Relaxed surfaces of Cu2ZnIn2S5 (Cm)

Miller indices refer to the conventional cell with roughly a = 20.5 Å, b = 3.9 Å, c = 5.5 Å, beta = 105.7°. A slab's termination, or an adsorbate's site, needn't be the most stable one. Unless it was free, the lattice is the bulk crystal's, which may come from another functional.

A (010) slab (20 Cu, 20 In, 50 S and 10 Zn atoms), relaxed in r2SCAN with the first 60 atoms held:
100
Lattice="10.9524 0 0 -0.0037 19.5117 0 0 0 22.1606" pbc="T T F"
S 1.343 1.972 5.729
S 6.819 1.972 5.729
S 1.462 9.573 5.732
S 6.938 9.573 5.732
S 1.495 13.607 5.718
S 6.972 13.607 5.718
S 1.296 5.862 5.768
S 6.773 5.862 5.768
S 1.469 17.768 5.83
S 6.946 17.768 5.83
In 0.362 15.712 6.29
In 5.838 15.712 6.29
Cu 0.387 0.108 6.438
Cu 5.863 0.108 6.438
Cu 0.431 3.877 6.383
Cu 5.907 3.877 6.383
Zn 0.286 7.739 6.433
Zn 5.763 7.739 6.433
In 0.33 11.561 6.368
In 5.806 11.561 6.368
In 2.687 1.929 7.745
In 8.164 1.929 7.745
In 2.711 5.789 7.762
In 8.187 5.789 7.762
Cu 2.501 9.731 7.795
Cu 7.977 9.731 7.795
S 3.833 11.708 7.819
S 9.31 11.708 7.819
Cu 2.548 13.677 7.796
Cu 8.024 13.677 7.796
S 3.889 15.592 7.834
S 9.365 15.592 7.834
Zn 2.679 17.781 7.817
Zn 8.155 17.781 7.817
S 4.253 3.897 7.903
S 9.729 3.897 7.903
S 4.046 7.95 7.911
S 9.522 7.95 7.911
S 4.196 19.46 7.926
S 9.672 19.46 7.926
Cu 0.014 0.062 9.83
Cu 5.49 0.062 9.83
S 1.279 1.971 9.83
S 6.756 1.971 9.83
Cu 0.029 3.888 9.83
Cu 5.505 3.888 9.83
S 1.238 5.891 9.83
S 6.714 5.891 9.83
Zn 5.397 7.837 9.83
Zn 10.873 7.837 9.83
S 1.373 9.709 9.83
S 6.85 9.709 9.83
In 5.313 11.631 9.83
In 10.79 11.631 9.83
S 1.383 13.639 9.83
S 6.859 13.639 9.83
In 5.407 15.703 9.83
In 10.884 15.703 9.83
S 1.403 17.669 9.83
S 6.879 17.669 9.83
S 9.522 7.949 11.749
S 4.045 7.951 11.748
S 4.198 19.458 11.736
S 9.673 19.458 11.738
S 4.257 3.896 11.761
S 9.734 3.895 11.761
S 3.832 11.71 11.839
S 9.309 11.706 11.84
S 3.889 15.59 11.824
S 9.364 15.587 11.824
Zn 2.673 17.786 11.843
Zn 8.151 17.783 11.843
In 2.689 1.928 11.915
In 8.165 1.929 11.915
In 2.712 5.784 11.898
In 8.189 5.783 11.897
Cu 2.493 9.729 11.869
Cu 7.968 9.726 11.868
Cu 2.544 13.679 11.867
Cu 8.025 13.671 11.863
Cu 0.39 0.1 13.226
Cu 5.865 0.104 13.226
Zn 0.286 7.746 13.229
Zn 5.762 7.748 13.226
Cu 0.439 3.886 13.278
Cu 5.917 3.889 13.277
In 0.326 11.563 13.29
In 5.801 11.567 13.29
In 0.363 15.696 13.366
In 5.834 15.698 13.374
S 1.467 17.752 13.829
S 6.945 17.751 13.83
S 1.339 1.971 13.926
S 6.814 1.972 13.926
S 1.302 5.872 13.894
S 6.777 5.875 13.893
S 1.461 9.584 13.932
S 6.936 9.586 13.931
S 1.503 13.598 13.949
S 6.979 13.6 13.948
